Relaxed structures: C2F6Se

In C2F6Se at 3 GPa, every F atom was replaced by Cl, Br or I. Each began in the structure of C2F6Se, and the atoms and the lattice relaxed at 3 GPa within its symmetry.

C2F6Se (P21/m), at 3 GPa, relaxed in r2SCAN+D3(BJ) (VASP) (doubtful):
{"group": "P2_1/m", "cell": {"a": 5.426, "b": 7.183, "c": 5.55, "beta": 96.42}, "sites": [["C", "2e", 0.0315, 0.25, 0.6919], ["C", "2e", 0.1376, 0.25, 0.9485], ["F", "2e", 0.0533, 0.75, 0.9141], ["F", "2e", 0.1875, 0.25, 0.5204], ["F", "4f", 0.2821, 0.1001, 0.0121], ["F", "4f", 0.336, 0.5885, 0.618], ["Se", "2e", 0.292, 0.75, 0.3736]]}

C2F6Se (P21/m), at 3 GPa, relaxed in rev-vdW-DF2 (Quantum ESPRESSO):
{"group": "P2_1/m", "cell": {"a": 5.501, "b": 7.277, "c": 5.627, "beta": 97.14}, "sites": [["C", "2e", 0.0303, 0.25, 0.6954], ["C", "2e", 0.137, 0.25, 0.9503], ["F", "2e", 0.052, 0.75, 0.9142], ["F", "2e", 0.1834, 0.25, 0.5264], ["F", "4f", 0.2809, 0.1008, 0.0136], ["F", "4f", 0.3348, 0.5883, 0.6181], ["Se", "2e", 0.2926, 0.75, 0.3723]]}

C2Cl6Se (P21/m), at 3 GPa, relaxed in r2SCAN+D3(BJ) (VASP):
{"group": "P2_1/m", "cell": {"a": 6.118, "b": 9.343, "c": 6.726, "beta": 94.91}, "sites": [["C", "2e", 0.0685, 0.25, 0.7865], ["C", "2e", 0.1553, 0.25, 0.9959], ["Cl", "2e", 0.062, 0.75, 0.8491], ["Cl", "2e", 0.2438, 0.25, 0.6066], ["Cl", "4f", 0.2685, 0.5815, 0.5047], ["Cl", "4f", 0.3255, 0.0967, 0.0541], ["Se", "2e", 0.2204, 0.75, 0.2681]]}

C2Cl6Se (P21/m), at 3 GPa, relaxed in rev-vdW-DF2 (Quantum ESPRESSO):
{"group": "P2_1/m", "cell": {"a": 6.133, "b": 9.366, "c": 6.705, "beta": 95.07}, "sites": [["C", "2e", 0.0702, 0.25, 0.7856], ["C", "2e", 0.1564, 0.25, 0.9955], ["Cl", "2e", 0.0645, 0.75, 0.8499], ["Cl", "2e", 0.2456, 0.25, 0.6033], ["Cl", "4f", 0.2682, 0.5794, 0.5103], ["Cl", "4f", 0.3273, 0.0957, 0.0566], ["Se", "2e", 0.2214, 0.75, 0.2684]]}

C2Br6Se (P21/m), at 3 GPa, relaxed in r2SCAN+D3(BJ) (VASP):
{"group": "P2_1/m", "cell": {"a": 6.36, "b": 10.046, "c": 7.069, "beta": 93.7}, "sites": [["Br", "2e", 0.0854, 0.75, 0.8524], ["Br", "2e", 0.2464, 0.25, 0.5933], ["Br", "4f", 0.2665, 0.5766, 0.5004], ["Br", "4f", 0.323, 0.0928, 0.0425], ["C", "2e", 0.0606, 0.25, 0.7852], ["C", "2e", 0.1428, 0.25, 0.9798], ["Se", "2e", 0.2183, 0.75, 0.2644]]}

C2Br6Se (P21/m), at 3 GPa, relaxed in rev-vdW-DF2 (Quantum ESPRESSO):
{"group": "P2_1/m", "cell": {"a": 6.362, "b": 10.086, "c": 7.019, "beta": 93.45}, "sites": [["Br", "2e", 0.0897, 0.75, 0.854], ["Br", "2e", 0.249, 0.25, 0.5861], ["Br", "4f", 0.2662, 0.574, 0.5065], ["Br", "4f", 0.324, 0.0918, 0.0429], ["C", "2e", 0.0617, 0.25, 0.7821], ["C", "2e", 0.1431, 0.25, 0.9772], ["Se", "2e", 0.2202, 0.75, 0.266]]}

C2I6Se (P21/m), at 3 GPa, relaxed in r2SCAN+D3(BJ) (VASP):
{"group": "P2_1/m", "cell": {"a": 6.639, "b": 11.258, "c": 7.584, "beta": 91.79}, "sites": [["C", "2e", 0.0499, 0.25, 0.6547], ["C", "2e", 0.117, 0.25, 0.8239], ["I", "2e", 0.0977, 0.75, 0.9794], ["I", "2e", 0.2442, 0.25, 0.4466], ["I", "4f", 0.2712, 0.5749, 0.6199], ["I", "4f", 0.3723, 0.0953, 0.929], ["Se", "2e", 0.2347, 0.75, 0.3893]]}

C2I6Se (P21/m), at 3 GPa, relaxed in rev-vdW-DF2 (Quantum ESPRESSO):
{"group": "P2_1/m", "cell": {"a": 6.617, "b": 11.32, "c": 7.506, "beta": 90.35}, "sites": [["C", "2e", 0.0532, 0.25, 0.6543], ["C", "2e", 0.1205, 0.25, 0.8243], ["I", "2e", 0.1034, 0.75, 0.9751], ["I", "2e", 0.2502, 0.25, 0.4381], ["I", "4f", 0.2661, 0.5723, 0.6148], ["I", "4f", 0.3725, 0.0962, 0.9293], ["Se", "2e", 0.2348, 0.75, 0.3823]]}
